Relaxed crystal structures

RbTi2OTe2 (P4/mmm), relaxed in r2SCAN+rVV10:
{"group": "P4/mmm", "cell": {"a": 4.137, "c": 8.427}, "sites": [["Rb", "1b", 0, 0, 0.5], ["Ti", "2f", 0, 0.5, 0], ["O", "1a", 0, 0, 0], ["Te", "2h", 0.5, 0.5, 0.2347]]}

RbTi2OTe2 (P4/mmm), no spin, relaxed in r2SCAN+rVV10:
{"group": "P4/mmm", "cell": {"a": 4.069, "c": 8.572}, "sites": [["Rb", "1b", 0, 0, 0.5], ["Ti", "2f", 0, 0.5, 0], ["O", "1a", 0, 0, 0], ["Te", "2h", 0.5, 0.5, 0.2346]]}

RbMg2HTe2 (P4/mmm), relaxed in r2SCAN+rVV10:
{"group": "P4/mmm", "cell": {"a": 4.356, "c": 8.289}, "sites": [["Rb", "1b", 0, 0, 0.5], ["Mg", "2f", 0, 0.5, 0], ["H", "1a", 0, 0, 0], ["Te", "2h", 0.5, 0.5, 0.2347]]}

RbMn2HTe2 (P4/mmm), relaxed in r2SCAN+rVV10:
{"group": "P4/mmm", "cell": {"a": 4.2, "c": 8.279}, "sites": [["Rb", "1b", 0, 0, 0.5], ["Mn", "2f", 0, 0.5, 0], ["H", "1a", 0, 0, 0], ["Te", "2h", 0.5, 0.5, 0.2315]]}

RbSc2NTe2 (P4/mmm), relaxed in r2SCAN+rVV10:
{"group": "P4/mmm", "cell": {"a": 4.373, "c": 8.169}, "sites": [["Rb", "1b", 0, 0, 0.5], ["Sc", "2f", 0, 0.5, 0], ["N", "1a", 0, 0, 0], ["Te", "2h", 0.5, 0.5, 0.2472]]}

RbTi2HTe2 (P4/mmm), relaxed in r2SCAN+rVV10:
{"group": "P4/mmm", "cell": {"a": 4.071, "c": 8.425}, "sites": [["Rb", "1b", 0, 0, 0.5], ["Ti", "2f", 0, 0.5, 0], ["H", "1a", 0, 0, 0], ["Te", "2h", 0.5, 0.5, 0.232]]}

RbSc2HTe2 (P4/mmm), relaxed in r2SCAN+rVV10:
{"group": "P4/mmm", "cell": {"a": 4.394, "c": 8.261}, "sites": [["Rb", "1b", 0, 0, 0.5], ["Sc", "2f", 0, 0.5, 0], ["H", "1a", 0, 0, 0], ["Te", "2h", 0.5, 0.5, 0.2413]]}

RbCr2HTe2 (P4/mmm), relaxed in r2SCAN+rVV10:
{"group": "P4/mmm", "cell": {"a": 4.125, "c": 8.19}, "sites": [["Rb", "1b", 0, 0, 0.5], ["Cr", "2f", 0, 0.5, 0], ["H", "1a", 0, 0, 0], ["Te", "2h", 0.5, 0.5, 0.2269]]}

RbV2Te2 (P4/mmm), relaxed in r2SCAN+rVV10:
{"group": "P4/mmm", "cell": {"a": 4.06, "c": 8.281}, "sites": [["Rb", "1b", 0, 0, 0.5], ["V", "2f", 0, 0.5, 0], ["Te", "2h", 0.5, 0.5, 0.2271]]}

RbZr2HTe2 (P4/mmm), relaxed in r2SCAN:
{"group": "P4/mmm", "cell": {"a": 4.346, "c": 8.515}, "sites": [["Rb", "1b", 0, 0, 0.5], ["Zr", "2f", 0, 0.5, 0], ["H", "1a", 0, 0, 0], ["Te", "2h", 0.5, 0.5, 0.2425]]}
